Computed properties of Co6SiSb (P4/mmm)

Co6SiSb was derived from Ni6SiSb (P4/mmm; itself a constructed crystal) by replacing Ni by Co.

How was it computed?
VASP relaxed the cell in PBEsol, with PBE PAW potentials (Si, Co, Sb), a 450 eV cutoff, Gaussian smearing of 0.1 eV. A copy was also relaxed with the machine-learned potential MACE-MPA-0.

Computing times, on virtual CPUs of a shared Intel Xeon server
Method | k-points | One run
PBEsol (VASP) | 11×11×6 | 4 min on 2 CPUs
MACE-MPA-0 | n/a | under 1 s on 1 CPU
One run is the wall time to compute the 8-atom cell from scratch, at fixed geometry with those k-points, plus any analysis of its bands, orbitals and charges, which differs between methods.

The density of states is a broadened average over interpolated bands, and can be 20% or more from the value at the Fermi level itself. Bulk Co6SiSb was computed with parallel spins. At its relaxed geometry under PBEsol, the lower of two antiparallel starts ends within 15 meV per magnetic atom, so the true order is left open.

Where are the atoms?
The crystal is tetragonal (P4/mmm). Its primitive cell in extended XYZ format, in Å:
8
Lattice="3.5557 0 0 0 3.5557 0 0 0 7.0278" pbc="T T T"
Si 1.778 1.778 0
Co 0 0 0
Co 0 0 3.514
Co 0 1.778 1.621
Co 0 1.778 5.407
Co 1.778 0 1.621
Co 1.778 0 5.407
Sb 1.778 1.778 3.514

What does the calculation predict?
Property | PBEsol | MACE-MPA-0
Formation energy (eV/atom) | −0.143 | −0.078
Spin moment per atom (μB) | 0.19 | n/a
Volume per atom (Å³) | 11.11 | 11.66
Bulk modulus (GPa) | n/a | 180
Density of states at E_F (states/eV per atom) | 1.41 | n/a

It has no band gap in PBEsol, and the states at the Fermi level are mainly Co d. r2SCAN in the program VASP has no result, as it relaxes the crystal to another structure.

What is known of its stability?
At 0 K, MACE-MPA-0 finds a vibration that is very soft or unstable.